Relaxed crystal structures

Ni5(PO4)4 (P-1), relaxed in r2SCAN+U:
{"group": "P-1", "cell": {"a": 4.949, "b": 7.874, "c": 8.023, "alpha": 110.94, "beta": 91.7, "gamma": 100.18}, "sites": [["Ni", "1a", 0, 0, 0], ["Ni", "2i", 0.1018, 0.2401, 0.7641], ["Ni", "2i", 0.3506, 0.5883, 0.3191], ["P", "2i", 0.1512, 0.2073, 0.4283], ["P", "2i", 0.3765, 0.7009, 0.9712], ["O", "2i", 0.0825, 0.0268, 0.2666], ["O", "2i", 0.088, 0.7552, 0.4477], ["O", "2i", 0.2177, 0.6704, 0.1267], ["O", "2i", 0.253, 0.8285, 0.9044], ["O", "2i", 0.2646, 0.37, 0.3798], ["O", "2i", 0.3107, 0.2192, 0.9625], ["O", "2i", 0.353, 0.1836, 0.5722], ["O", "2i", 0.3486, 0.5064, 0.8234]]}

NiSO4 (Cmcm), relaxed in r2SCAN+U:
{"group": "Cmcm", "cell": {"a": 5.17, "b": 7.864, "c": 6.323}, "sites": [["Ni", "4a", 0, 0, 0], ["S", "4c", 0, 0.3516, 0.25], ["O", "8f", 0, 0.2516, 0.0564], ["O", "8g", 0.2352, 0.4649, 0.25]]}

NaCoO2 (R-3m), no spin, relaxed in r2SCAN+U:
{"group": "R-3m", "cell": {"a": 2.879, "c": 15.544}, "sites": [["Na", "3a", 0, 0, 0], ["Co", "3b", 0, 0, 0.5], ["O", "6c", 0, 0, 0.2305]]}

Ba3NiO4 (R-3), relaxed in r2SCAN+U:
{"group": "R-3", "cell": {"a": 7.86, "c": 16.626}, "sites": [["Ba", "18f", 0.0028, 0.4162, 0.2515], ["Ni", "6c", 0, 0, 0.2416], ["O", "3a", 0, 0, 0], ["O", "3b", 0, 0, 0.5], ["O", "18f", 0.0011, 0.7665, 0.2512]]}

Nd2NiO4 (Cmce), relaxed in r2SCAN+U:
{"group": "Cmce", "cell": {"a": 5.366, "b": 12.156, "c": 5.627}, "sites": [["Nd", "8f", 0, 0.1364, 0.4831], ["Ni", "4a", 0, 0, 0], ["O", "8e", 0.25, 0.4821, 0.25], ["O", "8f", 0, 0.1786, 0.0654]]}

La2NiO4 (Cmce), relaxed in r2SCAN+U:
{"group": "Cmce", "cell": {"a": 5.475, "b": 12.445, "c": 5.609}, "sites": [["La", "8f", 0, 0.1366, 0.4873], ["Ni", "4a", 0, 0, 0], ["O", "8e", 0.25, 0.4866, 0.25], ["O", "8f", 0, 0.1778, 0.0527]]}
